Relaxed point defects in InAl6Cu7O14 (R-3)

Each is one defect in a periodic cell, named by the atoms that it adds and removes. Nearby atoms may have rearranged, and its site needn't be the most stable one. Unless it was free, the lattice is the bulk crystal's, which may come from another functional.

O in place of one In atom (Al24Cu28In3O57, charge -3), loosely relaxed in r2SCAN:
112
Lattice="0 8.8992 5.6654 7.707 -4.4496 5.6654 7.707 4.4496 -5.6654" pbc="T T T"
Cu 8.847 3.121 -2.842
Cu 8.278 6.08 -2.834
Cu 5.852 4.326 -2.591
O 6.475 1.416 -1.014
O 8.786 3.168 -0.965
O 10.963 4.905 -1.01
O 8.284 6.006 -0.956
O 5.705 7.012 -0.996
O 7.729 8.841 -0.96
O 3.857 2.228 -0.948
O 11.571 2.207 -0.942
O 6.076 4.149 -0.83
Al 12.836 0.978 -0.12
Al 4.874 0.944 -0.016
Al 2.118 1.834 -0.009
Al 9.945 1.939 -0.007
Al 7.137 2.892 0.018
Al 4.396 3.737 0.047
Al 12.169 3.762 -0.021
Al 9.343 4.721 -0.015
Al 6.675 5.715 0.043
In 3.866 6.675 -0.013
Al 8.776 7.639 -0.013
Al 6.116 8.615 -0.012
Al 8.275 10.546 -0.013
O 13.25 2.588 0.928
O 10.489 3.515 0.947
O 9.376 9.165 0.939
O 6.644 10.13 0.938
O 5.885 -0.356 0.988
O 3.286 0.637 0.958
O 10.746 0.65 1
O 0.623 1.82 1.034
O 8.274 1.782 0.991
O 5.497 2.493 0.979
O 2.78 3.509 0.966
O 7.74 4.448 0.974
O 5.074 5.276 1.032
O 12.799 5.281 0.986
O 9.741 6.311 0.996
O 7.153 7.303 0.967
O 4.474 8.434 0.992
O 8.986 11.861 1.03
O 13.004 0.033 1.425
Cu 8.861 -1.355 2.842
Cu 5.995 -0.322 2.839
Cu 3.266 0.55 2.802
Cu 10.869 0.575 2.827
Cu 8.291 1.653 2.839
Cu 5.575 2.535 2.822
Cu 13.337 2.571 2.794
Cu 2.7 3.539 2.81
Cu 10.436 3.548 2.802
Cu 0.021 4.427 2.821
Cu 7.747 4.451 2.838
Cu 12.738 5.308 2.831
Cu 2.143 6.35 2.841
Cu 9.858 6.353 2.847
Cu 7.14 7.253 2.816
Cu 4.422 8.339 2.849
Cu 9.431 9.237 2.783
Cu 6.555 10.228 2.79
Cu 3.884 11.113 2.82
Cu 4.984 5.361 2.864
Cu 12.165 8.378 2.858
O 14.845 6.952 4.52
O 6.506 -2.907 4.56
O 1.869 9.25 4.623
O 9.524 9.255 4.621
O 8.816 -1.264 4.691
O 6.064 -0.24 4.68
O 10.966 0.459 4.68
O 8.304 1.589 4.691
O 5.701 2.598 4.662
O 2.654 3.62 4.658
O 10.349 3.644 4.654
O 7.729 4.457 4.704
O 4.947 5.386 4.707
O 12.643 5.357 4.678
O 2.234 6.356 4.685
O 9.93 6.389 4.702
O 7.104 7.13 4.656
O 4.435 8.243 4.698
O 12.145 8.29 4.719
Al 13.318 6.947 5.52
Al 6.678 1.253 5.643
Al 7.202 -1.637 5.659
Al 9.34 0.255 5.669
In 3.867 2.224 5.664
Al 8.779 3.188 5.659
Al 6.099 4.18 5.663
Al 3.279 5.148 5.668
Al 11.023 5.152 5.665
Al 8.293 5.996 5.661
Al 5.458 6.964 5.659
Al 2.662 7.972 5.655
Al 10.543 7.974 5.691
In 7.716 8.899 5.653
O 14.145 8.376 6.271
O 7.723 0.023 6.597
O 7.157 2.886 6.586
O 9.376 4.746 6.615
O 6.643 5.729 6.6
O 3.872 6.671 6.609
O 11.617 6.682 6.584
O 9.74 1.877 6.654
O 4.479 3.992 6.666
O 8.927 7.468 6.652
Cu 7.194 2.78 8.428
Cu 9.409 4.771 8.491
Cu 6.628 5.796 8.451
Cu 3.857 6.673 8.493

O in place of one In atom (Al24Cu28In3O57, charge -5), loosely relaxed in r2SCAN:
112
Lattice="0 8.8992 5.6654 7.707 -4.4496 5.6654 7.707 4.4496 -5.6654" pbc="T T T"
Cu 8.288 6.08 -3.027
Cu 3.839 2.23 -2.803
Cu 8.788 3.107 -2.794
Cu 5.965 4.09 -2.789
Cu 7.714 8.962 -2.75
O 6.423 1.414 -0.967
O 10.963 4.88 -0.973
O 8.275 6.011 -1.038
O 5.714 7.05 -0.987
O 3.737 2.203 -0.901
O 11.451 2.238 -0.914
O 8.736 3.16 -0.94
O 6.031 4.139 -0.931
O 7.714 8.895 -0.89
Al 1.889 1.695 -0.549
In 7.67 0 0
Al 4.815 0.91 0.041
Al 9.908 1.94 0.024
Al 7.092 2.902 0.02
Al 12.161 3.683 0.041
Al 9.315 4.715 -0.032
Al 6.662 5.714 -0.03
In 11.574 6.624 0.043
In 3.887 6.693 0.03
Al 8.757 7.631 0.005
Al 6.097 8.65 0.03
Al 8.244 10.566 0.023
Al 12.619 0.881 0.132
Al 4.353 3.762 0.059
O 0.622 1.762 0.766
O 7.7 4.455 0.942
O 3.33 0.511 1.026
O 10.912 0.631 0.985
O 8.273 1.776 1.017
O 5.469 2.51 0.982
O 13.07 2.454 1.035
O 10.424 3.516 0.984
O 12.794 5.219 1.018
O 5.143 5.295 1.025
O 9.699 6.282 0.996
O 7.151 7.297 0.967
O 4.479 8.445 1.027
O 9.367 9.123 1.001
O 6.615 10.166 1.002
O 5.899 -0.386 1.053
O 13.481 -0.405 1.092
O 2.87 3.752 1.104
O 8.957 11.836 1.097
Cu 3.28 0.514 2.842
Cu 5.569 2.51 2.842
Cu 13.294 2.543 2.832
Cu 10.405 3.566 2.828
Cu 7.707 4.445 2.83
Cu 7.121 7.211 2.822
Cu 9.426 9.212 2.834
Cu 6.507 10.248 2.845
Cu 8.887 -1.023 2.854
Cu 6.005 -0.352 2.897
Cu 10.935 0.563 2.852
Cu 8.317 1.603 2.891
Cu 2.74 3.59 2.883
Cu 5.015 5.341 2.87
Cu 12.743 5.33 2.88
Cu 9.814 6.332 2.854
Cu 2.154 6.449 2.917
Cu 4.381 8.304 2.894
Cu 12.167 8.343 2.896
Cu 11.615 11.039 2.883
O 8.313 -2.782 3.607
O 6.119 -3.143 4.615
O 2.088 8.917 4.597
O 11.023 0.52 4.703
O 5.701 2.527 4.695
O 2.637 3.572 4.713
O 10.36 3.649 4.668
O 7.701 4.449 4.709
O 4.935 5.335 4.721
O 12.637 5.383 4.733
O 9.89 6.368 4.708
O 7.113 7.104 4.673
O 14.782 7.083 4.671
O 4.549 8.191 4.738
O 12.049 8.193 4.746
O 9.495 9.257 4.676
O 8.878 -0.939 4.76
O 6.124 -0.383 4.756
O 8.288 1.658 4.759
O 2.219 6.269 4.768
Al 7.27 -1.916 5.157
Al 6.71 1.208 5.73
Al 8.762 3.211 5.688
Al 6.088 4.142 5.686
Al 3.269 5.08 5.708
Al 11.004 5.145 5.684
Al 8.274 5.992 5.703
Al 5.478 6.916 5.691
Al 13.268 7.046 5.684
Al 10.486 7.923 5.689
Al 2.727 7.861 5.816
Al 9.357 0.343 5.864
O 9.356 4.752 6.602
O 6.62 5.702 6.611
O 3.887 6.598 6.65
O 11.524 6.649 6.646
O 8.916 7.513 6.649
O 9.771 1.985 6.709
O 7.131 2.915 6.659
O 4.462 3.94 6.685
O 7.772 0.191 6.774
Cu 7.135 2.863 8.536
Cu 9.427 4.559 8.477
Cu 6.458 5.587 8.494

O in place of one In atom (Al24Cu28In3O57, charge -2, atomic moments summing to 1 μB), loosely relaxed in r2SCAN:
112
Lattice="0 8.8992 5.6654 7.707 -4.4496 5.6654 7.707 4.4496 -5.6654" pbc="T T T"
Cu 8.871 3.072 -2.868
Cu 5.923 4.072 -2.867
O 7.72 4.529 -2.905
Cu 8.326 6.246 -2.859
O 6.477 1.404 -1.03
O 3.848 2.225 -0.973
O 11.561 2.217 -0.976
O 8.817 3.119 -0.968
O 6.002 4.136 -0.968
O 10.954 4.903 -1.034
O 8.304 6.095 -0.968
O 5.688 7.03 -1.034
O 7.71 8.899 -0.974
Al 4.874 0.945 -0.025
Al 12.75 0.912 -0.044
Al 2.132 1.85 -0.048
Al 9.967 1.93 -0.011
Al 7.132 2.9 -0.04
Al 4.399 3.749 -0.01
Al 12.152 3.744 -0.026
Al 9.334 4.724 -0.047
Al 6.656 5.718 -0.049
Al 8.758 7.668 -0.002
Al 6.089 8.647 -0.026
Al 8.241 10.577 -0.048
O 3.284 0.647 0.943
O 10.97 0.645 0.934
O 5.506 2.504 0.942
O 13.208 2.519 0.943
O 2.787 3.53 0.937
O 10.485 3.513 0.939
O 7.709 4.452 0.896
O 7.125 7.323 0.941
O 9.368 9.175 0.936
O 6.623 10.172 0.942
O 5.877 -0.356 0.984
O 13.458 -0.394 0.999
O 8.308 1.764 0.987
O 0.657 1.905 1.008
O 5.085 5.268 0.983
O 12.779 5.265 0.982
O 9.73 6.311 0.988
O 4.46 8.43 0.983
O 9.002 11.84 1
Cu 8.843 -1.347 2.818
Cu 5.991 -0.343 2.837
Cu 10.987 0.538 2.78
Cu 3.322 0.565 2.784
Cu 8.279 1.649 2.832
Cu 5.58 2.537 2.793
Cu 13.251 2.591 2.784
Cu 2.683 3.569 2.781
Cu 10.42 3.562 2.792
Cu 7.707 4.451 2.791
Cu 5 5.349 2.83
Cu 12.706 5.353 2.836
Cu 9.843 6.339 2.833
Cu 2.117 6.363 2.816
Cu 7.114 7.241 2.792
Cu 4.415 8.327 2.837
Cu 12.155 8.333 2.816
Cu 9.449 9.247 2.782
Cu 6.539 10.181 2.785
O 6.464 -3.013 4.609
O 10.952 0.462 4.631
O 5.689 2.579 4.642
O 2.635 3.633 4.631
O 10.331 3.635 4.641
O 7.095 7.128 4.641
O 14.786 7.092 4.6
O 9.535 9.25 4.633
O 1.866 9.259 4.607
O 8.793 -1.265 4.657
O 6.057 -0.289 4.688
O 8.277 1.582 4.68
O 7.706 4.448 4.68
O 4.938 5.387 4.68
O 12.63 5.382 4.686
O 2.213 6.364 4.654
O 9.901 6.373 4.682
O 4.428 8.245 4.687
O 12.111 8.243 4.653
Al 7.163 -1.672 5.623
Al 9.318 0.252 5.643
Al 6.657 1.246 5.646
In 3.85 2.224 5.644
In 11.56 2.222 5.642
Al 8.755 3.183 5.648
Al 6.086 4.173 5.649
Al 11.003 5.139 5.647
Al 3.265 5.152 5.641
Al 5.455 6.959 5.646
Al 13.277 7.035 5.618
Al 10.535 7.941 5.642
Al 2.667 7.978 5.626
In 7.707 8.894 5.645
Al 8.276 5.989 5.65
O 7.702 0.02 6.593
O 9.725 1.867 6.634
O 7.135 2.878 6.601
O 4.461 3.992 6.634
O 9.349 4.738 6.604
O 6.63 5.728 6.604
O 3.865 6.669 6.589
O 11.546 6.658 6.59
O 8.932 7.486 6.636
Cu 7.709 0.018 8.474
Cu 7.138 2.823 8.473
Cu 9.395 4.766 8.477
Cu 6.587 5.754 8.478
Cu 3.859 6.665 8.471
Cu 11.552 6.669 8.471

O in place of one In atom (Al24Cu28In3O57, charge -4, atomic moments summing to 1 μB), loosely relaxed in r2SCAN:
112
Lattice="0 8.8992 5.6654 7.707 -4.4496 5.6654 7.707 4.4496 -5.6654" pbc="T T T"
Cu 3.876 2.224 -2.814
Cu 11.557 2.22 -2.822
Cu 8.813 3.141 -2.804
Cu 6.015 4.12 -2.8
Cu 8.266 6.061 -2.806
Cu 7.696 8.887 -2.801
O 6.467 1.418 -0.981
O 10.937 4.904 -0.969
O 5.705 7.006 -0.965
O 3.854 2.213 -0.92
O 11.545 2.244 -0.934
O 8.769 3.174 -0.932
O 6.066 4.142 -0.925
O 8.269 6.003 -0.924
O 7.701 8.874 -0.916
Al 4.872 0.936 0.026
Al 2.111 1.824 0.015
Al 9.961 1.928 0.007
Al 7.135 2.891 0.034
Al 4.399 3.735 0.02
Al 12.151 3.74 0.012
Al 9.316 4.713 0.03
Al 6.655 5.696 0.033
In 3.855 6.661 0.018
In 11.544 6.659 0.028
Al 8.743 7.639 0.033
Al 6.1 8.632 0.028
Al 8.231 10.581 0.019
Al 12.739 0.912 0.058
O 5.876 -0.352 1.02
O 3.294 0.641 1.01
O 11.007 0.662 0.954
O 8.313 1.742 1
O 5.508 2.508 0.99
O 13.197 2.537 1.009
O 2.787 3.494 0.989
O 10.469 3.502 0.969
O 7.703 4.435 1.017
O 5.079 5.244 1.018
O 12.774 5.259 1.024
O 9.711 6.3 1.042
O 7.138 7.295 1.007
O 4.501 8.409 1.011
O 9.343 9.171 0.967
O 6.627 10.164 0.993
O 13.545 -0.367 1.073
O 0.618 1.787 1.064
O 8.935 11.89 1.071
Cu 10.948 0.513 2.816
Cu 3.253 0.556 2.848
Cu 5.589 2.527 2.841
Cu 13.305 2.537 2.85
Cu 2.673 3.517 2.831
Cu 10.428 3.516 2.807
Cu 9.444 9.258 2.802
Cu 6.549 10.258 2.834
Cu 8.91 -1.208 2.876
Cu 5.978 -0.327 2.874
Cu 8.313 1.555 2.857
Cu 7.724 4.499 2.933
Cu 4.95 5.31 2.853
Cu 12.744 5.335 2.879
Cu 2.097 6.344 2.866
Cu 9.809 6.326 2.906
Cu 7.131 7.193 2.875
Cu 4.408 8.341 2.871
Cu 12.141 8.347 2.87
O 10.356 3.585 4.628
O 9.561 9.279 4.637
O 6.4 -3.003 4.687
O 8.795 -1.273 4.749
O 6.048 -0.284 4.729
O 10.96 0.445 4.688
O 8.274 1.566 4.728
O 5.681 2.57 4.69
O 2.602 3.599 4.681
O 4.858 5.355 4.683
O 12.661 5.362 4.723
O 2.174 6.356 4.713
O 9.967 6.372 4.739
O 7.047 7.105 4.719
O 14.785 7.086 4.655
O 4.423 8.247 4.726
O 12.142 8.249 4.717
O 1.902 9.222 4.686
O 7.706 4.462 4.84
Al 11.037 5.137 5.643
In 7.707 8.872 5.596
Al 7.169 -1.704 5.688
Al 9.322 0.224 5.701
Al 6.66 1.231 5.697
Al 8.771 3.162 5.673
Al 6.046 4.163 5.677
Al 3.23 5.133 5.673
Al 5.406 6.955 5.652
Al 13.297 7.053 5.698
Al 10.549 7.936 5.653
Al 2.646 7.962 5.718
Al 8.246 5.932 6.215
O 7.694 -0.008 6.646
O 9.541 4.596 6.623
O 6.374 5.716 6.626
O 3.805 6.674 6.613
O 11.593 6.661 6.63
O 9.005 7.615 6.642
O 9.726 1.827 6.674
O 7.127 2.858 6.656
O 4.408 3.966 6.676
O 8.174 5.835 8.137
Cu 7.108 2.773 8.523
Cu 9.596 4.633 8.532
Cu 6.329 5.771 8.533

Cu in place of one O atom (Al24Cu29In4O55, charge +1), loosely relaxed in r2SCAN:
112
Lattice="0 8.8992 5.6654 7.707 -4.4496 5.6654 7.707 4.4496 -5.6654" pbc="T T T"
In 7.777 4.651 -5.202
Cu 8.941 2.972 -2.799
Cu 5.852 4.071 -2.8
Cu 8.019 5.233 -2.633
O 6.5 1.41 -1.017
O 3.92 2.23 -1.013
O 11.558 2.231 -0.969
O 8.785 3.159 -0.957
O 6.061 4.153 -0.958
O 10.921 4.917 -1.016
O 5.705 7.027 -1.026
O 7.7 8.933 -0.97
O 8.265 6.005 -0.908
Al 2.355 1.903 -0.175
Al 4.944 0.938 -0.023
Al 12.607 0.947 -0.025
Al 9.938 1.934 0.001
Al 7.142 2.892 0.006
Al 4.448 3.769 -0.011
Al 12.082 3.785 -0.011
Al 9.317 4.737 0.033
Al 6.656 5.728 0.028
Al 8.749 7.645 -0.021
Al 6.087 8.639 -0.008
Al 8.269 10.499 -0.023
O 10.977 0.65 0.946
O 3.304 0.656 0.914
O 5.494 2.512 0.948
O 13.203 2.543 0.908
O 2.735 3.461 0.931
O 9.358 9.194 0.933
O 6.628 10.196 0.946
O 5.882 -0.365 0.965
O 13.506 -0.355 1.019
O 8.313 1.751 0.998
O 10.468 3.507 0.956
O 7.69 4.428 0.973
O 5.059 5.262 0.99
O 12.785 5.263 0.986
O 9.727 6.329 1.009
O 7.127 7.342 0.956
O 4.462 8.438 0.975
O 8.996 11.89 1.019
Cu 0.802 2.54 1.802
Cu 8.845 -1.392 2.845
Cu 5.944 -0.291 2.797
Cu 10.958 0.537 2.795
Cu 3.225 0.591 2.786
Cu 8.274 1.643 2.845
Cu 5.57 2.563 2.806
Cu 13.377 2.559 2.775
Cu 2.801 3.589 2.804
Cu 10.392 3.558 2.808
Cu 4.994 5.349 2.842
Cu 12.706 5.357 2.836
Cu 2.14 6.35 2.833
Cu 7.137 7.249 2.808
Cu 4.437 8.325 2.825
Cu 12.14 8.336 2.836
Cu 9.438 9.206 2.787
Cu 6.568 10.219 2.797
Cu 7.7 4.427 2.851
Cu 9.833 6.351 2.85
O 6 -0.234 4.642
O 10.94 0.424 4.65
O 2.626 3.639 4.64
O 9.548 9.251 4.64
O 6.518 -3.079 4.686
O 8.758 -1.365 4.734
O 8.259 1.554 4.705
O 5.683 2.596 4.658
O 10.323 3.633 4.655
O 7.706 4.431 4.73
O 4.938 5.386 4.692
O 12.659 5.407 4.683
O 2.215 6.381 4.68
O 9.904 6.369 4.699
O 7.103 7.111 4.654
O 14.856 7.267 4.728
O 4.424 8.252 4.675
O 12.125 8.261 4.682
O 1.779 9.252 4.695
Al 6.998 -1.494 5.458
Al 9.328 0.284 5.627
In 11.566 2.229 5.615
Al 5.481 6.941 5.646
Al 13.224 6.992 5.625
Al 2.802 7.924 5.633
Al 10.515 7.931 5.643
In 7.721 8.882 5.638
Al 6.628 1.298 5.651
In 3.84 2.233 5.657
Al 8.76 3.182 5.683
Al 6.082 4.174 5.675
Al 3.281 5.134 5.653
Al 10.999 5.134 5.652
Al 8.281 5.979 5.671
O 7.702 -0.056 6.583
O 9.731 1.839 6.649
O 7.137 2.855 6.648
O 9.363 4.731 6.638
O 6.632 5.724 6.632
O 3.87 6.674 6.597
O 11.569 6.673 6.58
O 4.458 3.993 6.657
O 8.94 7.48 6.662
Cu 11.586 6.664 8.442
Cu 7.633 0.137 8.493
Cu 7.158 2.88 8.534
Cu 9.353 4.749 8.503
Cu 6.615 5.701 8.496
Cu 3.872 6.663 8.478

Cu in place of one O atom (Al24Cu29In4O55, charge +3), loosely relaxed in r2SCAN:
112
Lattice="0 8.8992 5.6654 7.707 -4.4496 5.6654 7.707 4.4496 -5.6654" pbc="T T T"
Cu 8.812 3.181 -2.802
Cu 6.027 4.121 -2.811
Cu 8.285 6.053 -2.821
O 6.456 1.338 -1.064
O 11.044 4.931 -1.075
O 5.617 7.093 -1.077
O 3.871 2.228 -0.968
O 11.554 2.227 -0.975
O 7.7 8.873 -0.96
O 8.737 3.254 -0.899
O 6.133 4.168 -0.913
O 8.259 5.944 -0.928
Al 6.572 5.848 -0.214
Al 7.092 2.757 -0.146
Al 12.187 3.765 -0.058
Al 9.506 4.757 -0.147
Al 4.882 0.915 -0.041
Al 12.621 0.961 -0.013
Al 2.233 1.938 -0.009
Al 9.952 1.945 0.01
Al 4.406 3.747 -0.003
Al 8.758 7.639 0.01
Al 6.064 8.662 -0.029
Al 8.264 10.441 0.002
O 3.29 0.647 0.928
O 5.53 2.515 0.931
O 13.223 2.524 0.919
O 10.514 3.525 0.901
O 7.109 7.281 0.912
O 6.614 10.177 0.935
O 5.871 -0.359 0.978
O 13.576 -0.349 1.007
O 10.984 0.666 0.966
O 0.619 1.766 0.999
O 8.278 1.814 0.979
O 2.794 3.509 0.963
O 5.145 5.255 1.014
O 12.796 5.253 0.977
O 9.705 6.255 0.979
O 4.457 8.44 0.975
O 9.339 9.173 0.975
O 8.922 11.933 1.016
Cu 6.707 4.575 2.103
Cu 13.265 2.6 2.748
Cu 8.871 -1.348 2.848
Cu 6 -0.346 2.825
Cu 3.334 0.581 2.757
Cu 11.009 0.577 2.818
Cu 8.266 1.738 2.834
Cu 5.585 2.468 2.796
Cu 10.747 3.449 2.751
Cu 2.696 3.542 2.819
Cu 0.011 4.443 2.818
Cu 12.732 5.358 2.828
Cu 9.857 6.378 2.824
Cu 7.096 7.121 2.773
Cu 4.403 8.314 2.83
Cu 9.425 9.251 2.821
Cu 6.531 10.214 2.765
Cu 4.678 5.53 2.871
Cu 2.122 6.331 2.865
Cu 12.136 8.346 2.857
Cu 8.648 4.267 3.174
O 6.488 -3.04 4.649
O 5.703 2.583 4.638
O 10.323 3.657 4.599
O 7.091 7.101 4.632
O 8.815 -1.282 4.696
O 6.094 -0.293 4.67
O 10.997 0.47 4.674
O 8.302 1.596 4.694
O 2.611 3.603 4.673
O 4.893 5.386 4.713
O 12.627 5.412 4.68
O 2.181 6.362 4.713
O 9.895 6.395 4.682
O 14.8 7.125 4.662
O 4.41 8.226 4.681
O 12.119 8.267 4.704
O 1.838 9.25 4.655
O 9.523 9.289 4.667
O 7.7 4.445 4.793
Al 7.163 -1.551 5.641
Al 6.669 1.26 5.647
Al 10.99 5.157 5.643
Al 9.335 0.269 5.655
In 3.885 2.244 5.678
In 11.525 2.247 5.665
Al 8.73 3.173 5.75
Al 6.073 4.177 5.668
Al 3.264 5.127 5.681
Al 8.264 5.993 5.697
Al 5.458 6.938 5.653
Al 13.177 6.973 5.652
Al 2.784 7.926 5.657
Al 10.508 7.953 5.662
In 7.707 8.861 5.654
O 7.72 -0.002 6.6
O 7.109 2.85 6.643
O 9.389 4.735 6.623
O 6.608 5.744 6.629
O 3.836 6.677 6.617
O 11.556 6.684 6.602
O 9.727 1.862 6.677
O 4.453 3.996 6.676
O 8.937 7.486 6.665
Cu 7.1 2.775 8.49
Cu 9.464 4.783 8.476
Cu 6.554 5.777 8.474
Cu 3.846 6.667 8.484
Cu 11.557 6.684 8.48
In 7.704 4.446 11.317

Cu in place of one O atom (Al24Cu29In4O55, charge -1), loosely relaxed in r2SCAN:
112
Lattice="0 8.8992 5.6654 7.707 -4.4496 5.6654 7.707 4.4496 -5.6654" pbc="T T T"
In 7.803 4.734 -5.068
Cu 8.932 3.023 -2.799
Cu 5.863 4.104 -2.801
Cu 7.979 5.228 -2.47
O 6.48 1.431 -1.009
O 3.88 2.241 -0.988
O 11.546 2.248 -0.967
O 10.928 4.919 -0.993
O 5.725 7.043 -0.995
O 8.788 3.168 -0.922
O 6.047 4.16 -0.92
O 7.711 8.945 -0.949
O 8.286 6.042 -0.76
Al 2.248 1.907 -0.183
Al 12.626 0.964 -0.052
Al 4.907 0.956 -0.007
Al 9.941 1.951 0.006
Al 7.134 2.909 0.016
Al 4.428 3.776 0.005
Al 12.117 3.779 -0.002
Al 8.76 7.667 0.019
Al 6.098 8.661 -0.002
Al 8.267 10.53 -0.038
Al 9.332 4.748 0.078
Al 6.661 5.746 0.073
O 3.289 0.652 0.914
O 10.981 0.661 0.937
O 13.216 2.538 0.901
O 2.746 3.508 0.929
O 9.368 9.218 0.942
O 5.882 -0.35 0.969
O 13.501 -0.339 0.984
O 8.307 1.753 1.003
O 5.486 2.515 0.963
O 10.484 3.513 0.977
O 7.69 4.422 1.011
O 5.063 5.282 1.012
O 12.8 5.271 0.985
O 7.123 7.385 0.999
O 4.463 8.462 0.977
O 6.628 10.221 0.951
O 9 11.904 0.99
O 9.775 6.35 1.057
Cu 0.764 2.427 1.778
Cu 3.85 -2.205 2.809
Cu 8.871 -1.27 2.788
Cu 5.954 -0.291 2.808
Cu 10.985 0.545 2.79
Cu 3.124 0.611 2.791
Cu 8.28 1.644 2.848
Cu 13.547 2.488 2.774
Cu 5.572 2.556 2.817
Cu 2.712 3.548 2.802
Cu 10.41 3.566 2.821
Cu 12.729 5.367 2.836
Cu 2.14 6.354 2.823
Cu 7.128 7.28 2.829
Cu 12.133 8.341 2.825
Cu 4.435 8.353 2.826
Cu 9.453 9.261 2.791
Cu 6.55 10.27 2.8
Cu 7.701 4.417 2.869
Cu 4.986 5.355 2.853
Cu 9.882 6.378 2.875
O 6.458 -3.066 4.611
O 8.792 -1.254 4.628
O 10.963 0.461 4.65
O 1.835 9.224 4.62
O 9.544 9.271 4.643
O 6.034 -0.248 4.656
O 8.275 1.592 4.705
O 5.702 2.597 4.667
O 2.634 3.643 4.657
O 10.336 3.654 4.659
O 7.713 4.448 4.733
O 4.945 5.394 4.697
O 12.664 5.42 4.685
O 2.227 6.374 4.668
O 9.913 6.383 4.707
O 7.103 7.124 4.66
O 14.847 7.25 4.704
O 4.442 8.257 4.677
O 12.109 8.266 4.666
Al 7.082 -1.55 5.446
Al 9.339 0.297 5.623
In 3.854 2.234 5.644
In 11.586 2.245 5.611
Al 3.283 5.143 5.649
Al 5.477 6.957 5.65
Al 13.239 7.021 5.615
Al 2.788 7.943 5.609
Al 10.52 7.953 5.641
In 7.71 8.908 5.62
Al 6.654 1.285 5.663
Al 8.769 3.196 5.68
Al 6.09 4.179 5.675
Al 11.013 5.158 5.654
Al 8.286 5.997 5.666
O 7.727 -0.013 6.575
O 9.748 1.872 6.639
O 7.146 2.876 6.644
O 4.469 4.001 6.648
O 9.367 4.754 6.615
O 6.635 5.737 6.612
O 3.87 6.683 6.588
O 11.574 6.696 6.582
O 8.938 7.505 6.624
Cu 7.692 0.045 8.491
Cu 7.163 2.881 8.527
Cu 9.401 4.733 8.465
Cu 6.566 5.711 8.46
Cu 11.592 6.698 8.456

Cu in place of one O atom (Al24Cu29In4O55, charge -3), loosely relaxed in r2SCAN:
112
Lattice="0 8.8992 5.6654 7.707 -4.4496 5.6654 7.707 4.4496 -5.6654" pbc="T T T"
In 7.808 4.762 -5.028
Cu 8.931 3.041 -2.777
Cu 5.878 4.107 -2.814
Cu 7.98 5.256 -2.452
O 6.49 1.385 -1.031
O 3.886 2.229 -1.049
O 10.853 4.724 -0.951
O 5.723 7.029 -0.983
O 11.539 2.201 -0.95
O 8.758 3.122 -0.9
O 6.062 4.16 -0.934
O 7.679 8.947 -0.936
O 8.278 6.032 -0.73
Al 2.26 1.896 -0.233
Al 12.621 0.951 -0.064
Al 4.901 0.942 -0.032
Al 9.931 1.931 0.019
Al 7.125 2.885 0.021
Al 4.431 3.75 -0.014
Al 12.096 3.778 0.031
In 3.882 6.673 -0.032
Al 6.095 8.655 -0.014
Al 8.263 10.529 -0.02
Al 9.35 4.74 0.119
Al 6.666 5.729 0.087
Al 8.774 7.667 0.061
O 3.277 0.627 0.824
O 2.72 3.499 0.83
O 10.982 0.622 0.931
O 5.503 2.494 0.887
O 13.21 2.53 0.918
O 12.746 5.315 0.934
O 6.602 10.219 0.944
O 5.859 -0.371 0.97
O 13.499 -0.347 0.97
O 8.292 1.722 1.026
O 10.465 3.442 1.03
O 7.69 4.404 1.029
O 5.067 5.255 1.011
O 9.859 6.359 1
O 7.116 7.376 1.016
O 4.469 8.46 0.965
O 9.309 9.257 1.007
O 8.984 11.924 1.007
Cu 0.915 2.411 1.795
Cu 8.852 -1.296 2.772
Cu 5.881 -0.258 2.819
Cu 10.992 0.544 2.78
Cu 3.097 0.909 2.774
Cu 5.145 2.424 2.813
Cu 13.538 2.477 2.785
Cu 2.891 3.395 2.804
Cu 15.404 4.467 2.837
Cu 12.681 5.418 2.784
Cu 2.153 6.329 2.846
Cu 9.976 6.381 2.82
Cu 7.12 7.268 2.842
Cu 4.443 8.336 2.814
Cu 12.1 8.252 2.772
Cu 9.404 9.281 2.835
Cu 6.555 10.239 2.789
Cu 11.547 11.117 2.829
Cu 8.28 1.63 2.87
Cu 10.392 3.501 2.852
Cu 7.7 4.407 2.884
Cu 4.953 5.249 2.866
O 6.45 -3.067 4.621
O 8.764 -1.267 4.606
O 10.977 0.464 4.629
O 12.109 8.25 4.636
O 1.807 9.215 4.59
O 6.029 -0.265 4.668
O 8.311 1.574 4.722
O 5.897 2.616 4.689
O 10.345 3.633 4.679
O 2.491 3.791 4.71
O 7.741 4.449 4.744
O 4.94 5.381 4.713
O 12.657 5.41 4.654
O 2.212 6.398 4.694
O 9.918 6.37 4.673
O 7.101 7.109 4.672
O 14.847 7.246 4.722
O 4.447 8.222 4.659
O 9.525 9.248 4.671
In 3.841 2.224 5.134
Al 7.077 -1.551 5.473
Al 9.337 0.283 5.612
Al 11.016 5.144 5.628
Al 13.236 7.013 5.595
Al 2.776 7.944 5.605
Al 10.52 7.935 5.616
Al 6.641 1.288 5.695
Al 8.776 3.178 5.693
Al 6.085 4.14 5.699
Al 3.263 5.121 5.695
Al 8.287 5.977 5.651
Al 5.463 6.929 5.651
In 7.694 8.886 5.658
O 11.574 6.683 6.55
O 7.717 -0.022 6.585
O 4.439 3.916 6.595
O 9.387 4.755 6.605
O 6.629 5.718 6.621
O 3.861 6.668 6.607
O 8.945 7.47 6.611
O 9.766 1.851 6.659
O 7.2 2.877 6.698
Cu 9.397 4.719 8.447
Cu 11.607 6.695 8.415
Cu 6.553 5.703 8.468
Cu 7.205 2.884 8.557
